Relaxed structures: amorphous Zr57Ti23W20 oxide

A learned potential made each cell by melting and quenching, and DFT then relaxed it at 0 K.

A cell of the glass, with its volume free (O68Ti7W6Zr18), relaxed in r2SCAN+rVV10:
99
Lattice="10.7053 0 0 0 10.7053 0 0 0 10.7053" pbc="T T T"
O 1.945 2.144 0.01
O 3.544 7.024 0.064
O 4.506 3.536 0.234
O 8.56 6.297 0.234
O 0.413 7.241 0.234
Zr 2.421 0.132 0.297
Zr 8.21 0.49 0.325
O 5.915 5.678 0.471
W 6.964 7.101 0.596
O 0.581 10.026 0.669
O 6.991 2.231 0.829
O 4.313 1.064 1.029
Zr 3.907 5.423 1.199
Zr 1.087 3.41 1.359
Ti 5.008 9.681 1.358
W 5.4 2.494 1.515
O 6.704 10.323 1.532
O 5.528 7.968 1.656
Zr 9.87 6.744 1.83
O 3.128 9.478 1.893
O 8.006 7.85 2.065
O 9.039 0.067 2.216
O 1.446 1.195 2.305
Ti 0.041 10.341 2.395
O 2.72 4.001 2.494
O 5.354 4.162 2.495
O 0.602 5.451 2.48
O 10.181 2.956 2.557
O 10.445 8.459 2.798
O 3.467 6.512 2.888
O 8.786 5.324 3.092
O 5.423 1.815 3.229
Zr 7.356 9.376 3.457
O 5.206 9.742 3.477
Zr 3.48 8.427 3.687
O 7.757 2.916 3.8
W 9.224 3.774 3.877
Zr 1.958 5.432 3.973
Ti 4.754 3.563 4.237
O 0.601 10.432 4.182
O 1.731 7.598 4.321
Zr 1.732 1.391 4.359
O 3.129 10.376 4.632
O 6.926 0.393 4.725
Ti 4.776 0.583 4.686
O 3.582 2.152 4.685
O 1.104 3.393 4.69
O 6.694 7.959 4.676
O 8.908 9.71 4.835
Zr 0.014 8.579 4.945
O 3.748 4.905 5.026
O 9.767 1.704 5.197
O 9.774 6.936 5.424
O 5.916 3.528 5.483
O 9.491 4.324 5.706
O 4.099 7.303 5.662
W 8.382 0.739 5.834
O 1.684 5.542 6.13
O 5.007 0.767 6.421
Zr 6.24 7.523 6.53
O 1.575 1.282 6.595
O 1.04 9.254 6.598
Zr 0.477 3.429 6.727
O 7.499 1.986 6.792
O 7.062 5.601 6.781
W 3.432 5.911 6.752
Zr 9.06 6.113 7.018
O 8.739 10.429 7.315
Zr 6.361 3.622 7.472
O 4.28 4.492 7.549
O 8.068 7.831 7.513
O 6.07 9.311 7.604
O 3.479 9.615 7.613
W 1.768 10.485 7.686
O 10.054 2.372 7.942
O 4.842 6.848 7.914
O 10.265 4.909 8.127
O 1.805 3.839 8.226
O 2.433 6.618 8.232
Zr 5.033 0.317 8.351
O 10.516 7.477 8.528
Ti 7.75 9.391 8.528
O 5.147 2.38 8.621
O 0.342 10.627 8.762
O 3.01 0.953 8.929
O 7.795 3.883 8.865
Zr 3.806 8.052 9.181
Zr 3.231 3.048 9.323
O 6.923 0.215 9.383
Ti 9.437 3.299 9.353
Zr 0.895 5.759 9.464
O 2.003 9.149 9.508
Ti 0.092 8.771 9.761
O 6.642 8.084 9.854
O 8.99 9.43 10.03
O 4.432 9.793 10.231
O 9.441 1.905 10.537
O 10.555 4.331 10.609
O 2.35 4.74 10.646

A cell of the glass, with its volume free (O66Ti7W6Zr17), relaxed in r2SCAN+rVV10:
96
Lattice="10.6387 0 0 0 10.6387 0 0 0 10.6387" pbc="T T T"
O 6.546 1.199 0.204
Zr 10.335 6.008 0.157
O 5.625 9.05 0.243
Zr 9.655 9.987 0.433
O 5.709 3.741 0.602
O 9.074 4.147 0.606
O 4.148 0.556 0.673
O 0.761 2.7 0.887
Ti 2.808 6.763 0.965
O 10.319 8.116 1.034
O 1.392 5.771 1.333
Zr 2.717 9.941 1.288
W 6.156 10.512 1.28
O 3.472 3.243 1.417
O 7.81 9.836 1.443
O 9.556 1.102 1.57
O 6.964 5.484 1.832
W 9.549 2.874 1.85
O 4.296 6.378 1.968
O 9.441 6.147 2.255
O 2.24 8.115 2.252
Zr 4.936 4.38 2.399
O 1.681 0.472 2.545
Zr 1.975 2.602 2.688
O 7.968 2.849 2.697
O 4.451 9.632 2.657
O 6.034 0.833 2.916
Zr 0.247 7.72 3.005
O 6.848 7.891 3.113
O 0.016 3.462 3.151
W 7.881 6.33 3.211
O 10.224 9.709 3.284
Zr 4.867 7.814 3.519
O 3.654 1.807 3.633
O 3.082 4.438 3.619
O 5.814 3.527 4.017
O 0.86 5.964 4.009
O 5.689 5.946 4.1
Ti 4.396 0.385 4.212
O 9.108 7.582 4.242
Zr 7.146 1.959 4.398
Ti 1.045 10.586 4.377
O 7.962 5.108 4.518
O 1.14 1.786 4.633
O 7.597 10.401 4.634
O 3.408 6.984 4.689
O 1.205 8.609 4.784
Ti 9.058 9.393 4.828
W 2.243 5.427 4.938
O 8.981 2.144 5.067
O 2.837 10.362 5.144
O 4.985 8.956 5.317
O 5.547 0.997 5.551
W 6.13 4.889 5.608
O 10.247 10.545 5.681
Ti 10.495 2.72 5.825
O 1.524 4.065 5.839
Zr 2.834 8.461 6.1
O 4.378 4.77 6.217
O 6.799 3.268 6.277
Zr 6.492 10.004 6.447
O 9.824 4.239 6.543
O 1.795 6.603 6.488
O 8.342 9.021 6.642
O 6.794 6.076 6.724
O 7.729 0.849 7.416
O 0.12 1.853 7.458
Zr 0.311 5.516 7.532
O 9.502 6.797 7.523
O 4.239 6.914 7.486
Zr 9.678 0.001 7.777
O 0.653 9.383 7.789
Ti 6.768 2.347 7.975
O 2.361 4.567 8.131
O 6.187 8.899 8.093
O 3.176 8.995 8.122
W 3.95 5.275 8.249
Zr 7.95 7.596 8.373
O 5.331 1.486 8.55
O 5.144 4.007 8.732
O 7.681 3.411 9.081
Ti 1.588 8.753 9.16
O 0.109 4.495 9.334
O 6.228 6.527 9.33
Zr 4.795 8.048 9.296
O 8.877 9.241 9.31
O 0.936 7.036 9.411
O 2.634 2.174 9.502
Zr 0.725 2.506 9.46
O 10.008 0.9 9.628
O 3.712 6.059 9.934
O 8.541 6.452 10.047
Zr 4.469 2.275 10.274
Zr 7.118 4.89 10.309
O 1.175 9.981 10.542
O 3.116 8.373 10.558

A cell of the glass, with its volume free (O68Ti7W6Zr18), relaxed in r2SCAN+rVV10:
99
Lattice="10.8032 0 0 0 10.8032 0 0 0 10.8032" pbc="T T T"
O 3.225 0.44 0.095
O 6.916 4.6 0.056
Zr 2.335 9.051 0.112
O 5.868 0.188 0.203
O 2.189 6.997 0.188
O 6.728 7.509 0.162
Zr 0.162 6.604 0.375
Zr 0.94 1.022 0.532
O 9.248 5.384 0.809
O 4.357 8.805 0.824
O 8.823 9.057 1.228
Zr 4.507 1.031 1.454
O 4.741 3.021 1.451
W 2.551 3.966 1.486
O 0.838 4.604 1.484
O 4.99 6.207 1.514
O 1.545 10.182 1.652
O 2.269 2.191 1.795
O 10.219 2.087 1.875
Ti 9.568 3.971 2.045
Zr 6.119 4.455 2.089
O 7.906 3.394 2.237
O 10.736 7.589 2.297
W 4.605 7.677 2.498
O 2.845 8.104 2.67
O 3.203 4.78 2.925
Ti 9.75 8.92 2.886
O 5.94 8.843 2.985
O 3.863 0.136 3.134
O 7.254 5.845 3.146
O 8.369 10.743 3.122
Ti 9.669 1.178 3.453
O 10.772 10.494 3.553
O 9.762 4.738 3.702
Zr 2.043 9.822 3.699
O 5.512 3.792 3.943
O 4.717 6.736 4.033
O 8.552 8.113 3.964
O 6.178 0.906 4.357
O 0.169 2.411 4.395
Zr 7.088 9.746 4.406
Ti 8.17 6.251 4.595
O 2.206 0.778 4.919
O 8.588 2.092 4.874
Zr 3.851 5.175 4.963
O 1.884 5.962 5.015
O 0.748 8.589 4.978
O 3.448 9.173 5.043
Zr 4.314 0.343 5.216
Ti 9.67 3.649 5.234
Zr 6.536 2.798 5.305
O 2.891 3.411 5.463
O 7.988 4.403 5.63
Ti 1.505 2.248 5.721
O 6.992 6.915 5.739
O 8.735 9.972 5.749
O 9.949 6.373 5.848
W 0.802 7.055 5.896
O 5.726 9.727 5.942
O 5.315 4.456 6.31
O 5.017 1.897 6.453
O 0.112 3.639 6.598
O 4.141 6.715 6.594
O 0.021 0.942 6.773
Zr 4.241 8.717 7.036
O 3.165 10.468 7.068
W 9.417 10.759 7.176
Zr 6.105 6.129 7.4
O 1.512 7.297 7.515
O 2.249 2.213 7.613
Zr 4.121 3.469 7.709
O 8.066 0.927 7.838
O 2.45 4.68 7.839
O 6.708 3.091 8.08
O 5.914 7.932 8.197
O 9.896 9.477 8.322
Zr 0.775 3.712 8.564
O 5.033 10.367 8.626
O 7.649 5.573 8.746
Zr 2.983 0.661 8.755
O 4.726 5.233 8.771
Zr 6.321 1.007 9.133
O 9.495 3.562 9.065
O 4.537 2.096 9.173
Zr 2.87 6.192 9.161
O 3.545 8.268 9.155
W 7.754 3.66 9.429
O 0.754 5.484 9.527
O 7.617 9.767 9.646
O 1.467 10.48 9.612
O 1.274 2.44 10.018
O 9.265 7.368 9.957
Zr 5.615 8.938 10.046
W 9.299 9.391 10.324
O 7.569 2.153 10.388
Ti 7.881 6.318 10.501
O 9.917 0.252 10.586
O 3.084 4.557 10.7
O 0.283 8.619 10.673

A cell of the glass, with its volume free (O69Ti7W7Zr17), relaxed in r2SCAN+rVV10:
100
Lattice="10.8307 0 0 0 10.8307 0 0 0 10.8307" pbc="T T T"
O 9.218 4.439 0.203
Ti 1.751 0.111 0.305
O 3.033 6.508 0.329
Ti 5 10.779 0.312
O 7.201 10.465 0.524
O 1.103 3.859 0.772
O 5.869 6.924 0.773
Zr 9.227 0.009 0.993
O 3.859 3.704 1.142
O 9.195 8.805 1.1
W 2.374 7.913 1.226
O 5.528 1.606 1.306
O 6.451 4.38 1.309
O 0.352 0.313 1.504
W 8.153 3.69 1.513
Zr 6.923 8.571 1.483
O 8.481 1.864 1.607
Zr 4.629 5.551 1.683
O 0.869 7.241 1.872
O 2.416 1.589 2.065
W 2.151 3.424 2.15
O 5.385 9.991 2.112
O 2.647 9.687 2.221
O 8.015 6.952 2.441
O 3.728 7.495 2.484
Zr 9.845 7.781 2.741
O 8.98 4.366 2.839
O 8.099 10.294 2.848
Zr 6.568 0.862 2.898
O 2.82 5.054 2.923
O 6.829 2.874 3.275
O 10.723 9.48 3.401
Zr 1.401 0.139 3.454
O 1.001 3.292 3.503
O 6.08 8.206 3.488
O 5.36 5.502 3.658
Zr 4.284 9.114 3.771
O 4.85 0.597 4.043
O 10.387 6.175 4.072
O 10.605 1.05 4.295
Zr 7.241 6.826 4.392
Ti 6.113 3.901 4.523
O 4.133 3.442 4.611
O 8.753 8.239 4.573
Zr 9.277 10.253 4.707
O 7.794 0.893 4.894
O 2.296 1.425 4.865
O 2.252 9.518 4.922
Zr 3.412 5.425 4.981
O 7.419 4.942 5.11
O 4.01 7.32 5.197
Ti 4.112 1.692 5.3
Zr 0.582 2.513 5.571
O 5.013 9.574 5.648
O 9.971 3.981 5.684
O 1.553 4.683 5.654
W 10.739 5.63 5.703
O 6.102 2.501 5.857
O 1.166 7.174 6.026
O 10.68 9.79 6.068
O 6.489 7.304 6.278
W 7.746 1.864 6.552
W 1.529 8.912 6.605
O 9.626 1.328 6.769
O 4.152 4.937 6.782
W 5.02 8.219 6.83
O 9.648 6.418 6.929
O 4.055 1.132 6.994
O 1.427 2.462 7.37
O 3.145 8.494 7.356
O 7.964 3.408 7.469
O 1.687 10.612 7.501
O 7.128 0.71 7.658
O 8.709 9.408 7.937
O 5.817 9.248 8.028
Zr 10.425 10.651 8.125
O 0.3 8.614 8.164
Zr 2.736 1.441 8.408
O 4.836 6.854 8.447
Ti 3.868 5.012 8.555
Zr 9.234 7.536 8.632
O 10.208 4.085 8.73
O 2.131 5.311 8.864
O 7.703 5.859 8.966
O 3.875 3.113 9.059
Ti 8.408 4.163 9.138
Zr 7.165 10.167 9.292
O 0.938 0.727 9.674
O 5.724 0.893 9.703
Ti 6.132 6.753 9.74
O 9.176 0.169 9.803
O 7.558 8.113 9.903
Zr 0.495 5.044 9.988
O 5.231 5.021 10.005
O 10.439 6.77 9.997
O 7.336 3.042 10.099
O 3.367 0.729 10.492
Zr 5.361 2.892 10.547
O 5.296 9.137 10.509
O 1.891 9.098 10.724

A cell of the glass, with its volume free (O68Ti7W6Zr18), relaxed in r2SCAN+rVV10:
99
Lattice="10.8057 0 0 0 10.8057 0 0 0 10.8057" pbc="T T T"
Zr 1.907 3.359 0.116
O 3.861 2.983 0.174
O 9.328 8.524 0.19
Ti 7.7 7.725 0.695
O 6.057 4.705 0.776
O 8.843 5.909 0.89
O 3.987 6.532 1.032
Zr 2.707 0.294 1.076
O 9.636 1.406 1.116
Ti 9.192 10.292 1.185
O 4.173 9.398 1.317
O 8.226 3.422 1.397
O 0.253 9.825 1.389
O 1.549 7.73 1.462
Zr 5.402 2.774 1.694
O 7.558 9.409 1.656
O 1.787 4.597 1.767
O 4.401 1.024 1.949
O 1.82 2.001 1.944
O 6.877 1.32 2.228
Ti 7.477 4.97 2.18
Zr 5.766 10.309 2.207
Zr 2.719 6.311 2.446
O 7.301 6.933 2.468
Zr 8.77 2.067 2.891
O 9.183 0.014 3.035
O 10.163 7.597 2.959
O 2.198 10.264 2.97
W 0.991 8.957 3.111
O 4.05 3.249 3.321
O 6.529 3.764 3.292
O 8.864 5.095 3.421
Zr 1.954 3.213 3.47
O 4.476 6.346 3.86
O 2.04 7.746 3.924
O 5.569 9.517 3.944
W 8.87 6.924 4.01
O 10.652 2.76 4.059
O 2.107 5.193 4.25
O 8.209 8.63 4.526
O 0.001 9.525 4.504
O 8.134 1.317 4.707
Ti 5.369 3.291 4.821
Zr 5.76 7.803 4.85
Ti 9.071 10.382 4.901
O 7.163 6.28 5.024
Ti 3.394 5.853 5.335
O 5.565 1.672 5.364
O 1.972 2.573 5.468
O 9.654 6.392 5.531
O 10.368 0.776 5.874
O 4.125 4.218 5.905
O 3.988 7.621 5.907
W 0.058 2.517 5.996
O 6.784 3.702 6.093
O 9.181 3.243 6.351
Zr 7.396 1.748 6.534
Zr 8.106 5.187 6.502
O 8.155 10.482 6.571
O 0.678 4.286 6.734
O 6.316 8.221 6.762
O 2.694 5.811 7.131
O 0.854 7.696 7.193
Zr 2.625 3.61 7.319
O 2.566 10.087 7.302
Zr 2.813 8.177 7.463
O 0.809 1.968 7.676
O 6.666 5.919 7.734
O 5.98 1.089 8.042
Zr 0.769 5.961 8.037
O 9.434 5.588 8.096
O 3.312 1.904 8.219
O 8.561 1.6 8.378
W 6.319 7.665 8.5
Zr 8.883 10.348 8.508
Zr 1.712 0.395 8.648
O 4.639 8.598 8.591
O 5.005 3.71 8.731
O 7.856 8.66 8.663
O 10.8 9.989 9.006
O 1.879 4.329 9.133
W 4.925 1.827 9.271
O 4.998 6.394 9.432
O 2.232 7.4 9.398
O 7.799 4.073 9.471
Ti 6.003 4.922 9.711
O 7.524 6.506 9.89
W 9.209 5.292 10.004
O 10.715 6.457 9.957
O 4.196 0.464 10.162
O 10.141 3.748 10.317
O 2.266 9.687 10.325
O 8.3 0.105 10.38
O 1.603 1.425 10.401
Zr 8.448 2.206 10.393
O 6.325 2.158 10.543
Zr 0.629 8.417 10.516
Zr 3.979 8.064 10.592
O 6.151 8.33 10.58

A cell of the glass, with its volume free (O70Ti8W6Zr18), relaxed in r2SCAN+rVV10:
102
Lattice="10.9457 0 0 0 10.9457 0 0 0 10.9457" pbc="T T T"
O 0.168 4.752 0.045
O 8.696 10.58 0.006
Zr 9.225 5.64 0.077
O 5 10.562 0.098
O 2.179 3.097 0.323
W 3.595 9.146 0.36
Zr 0.735 10.343 0.441
O 10.893 1.276 0.464
O 7.16 5.588 0.53
W 6.848 10.194 0.486
W 6.035 4.203 0.621
Zr 8.849 1.717 0.789
O 2.651 0.053 0.889
O 4.725 2.506 1.033
O 1.911 8.563 1.001
O 9.086 3.742 1.453
O 6.886 8.854 1.511
O 7.067 0.729 1.596
Zr 1.516 4.495 1.722
O 9.339 7.091 1.737
O 2.554 6.131 1.829
O 4.202 8.62 1.999
O 10.793 9.966 2.171
O 5.902 4.185 2.441
O 0.471 2.857 2.561
O 9.136 1.552 2.796
Zr 2.588 7.713 2.971
Zr 4.62 2.503 3.095
O 0.049 5.216 3.082
Ti 9.513 3.473 3.257
O 2.839 3.797 3.328
W 9.876 6.73 3.378
O 0.55 7.722 3.528
O 3.029 1.274 3.637
O 8.668 5.246 3.726
Ti 7.605 0.822 3.794
O 5.638 0.918 3.906
O 6.124 6.536 3.878
O 2.245 9.656 3.91
Ti 0.45 9.898 3.892
Ti 1.345 2.287 4.039
O 7.748 10.027 3.957
O 0.498 0.734 4.344
O 7.817 2.965 4.263
O 3.47 6.571 4.489
O 9.067 7.73 4.617
O 5.099 3.57 4.739
Zr 6.935 4.695 4.787
O 4.563 8.988 4.809
O 10.55 3.123 4.895
Zr 3.754 10.877 4.951
W 5.194 7.3 5.193
Zr 3.4 4.581 5.298
O 8.649 0.717 5.445
O 2.168 2.931 5.643
O 10.644 9.559 5.603
Zr 8.492 9.501 5.838
O 6.704 7.98 5.938
O 1.599 5.635 6.022
Ti 9.858 1.942 6.112
O 5.303 5.547 6.089
O 4.473 1.328 6.357
O 8.02 5.41 6.394
O 2.361 0.108 6.505
O 6.818 10.222 6.918
O 0.326 1.411 7.156
O 8.808 2.877 7.207
O 4.443 7.459 7.258
Zr 2.607 2 7.416
O 3.464 4.168 7.388
O 1.736 8.607 7.362
Zr 0.537 10.283 7.406
O 8.408 8.105 7.639
O 9.445 10.34 7.634
W 1.229 5.566 7.746
O 10.549 6.241 7.823
Zr 5.614 0.632 7.851
Ti 8.432 6.185 7.919
Zr 6.182 8.465 7.941
O 6.275 3.738 8.148
O 4.591 9.813 8.154
O 1.021 3.83 8.275
Zr 5.011 5.181 8.3
Ti 3.123 8.423 8.406
O 6.61 6.507 8.517
Ti 7.883 2.942 8.749
O 2.427 6.486 8.759
O 7.169 1.27 8.928
O 4.21 1.753 8.907
O 8.611 4.842 9.235
O 1.767 1.426 9.308
Zr 9.075 9.217 9.313
O 0.053 9.781 9.534
O 6.958 9.331 9.686
O 2.556 9.66 9.722
O 9.427 2.498 9.857
O 9.298 7.319 9.978
Zr 0.452 2.817 10.055
O 4.311 7.933 10.187
O 4.773 4.759 10.372
Zr 3.426 1.572 10.729
O 7.11 2.951 10.864
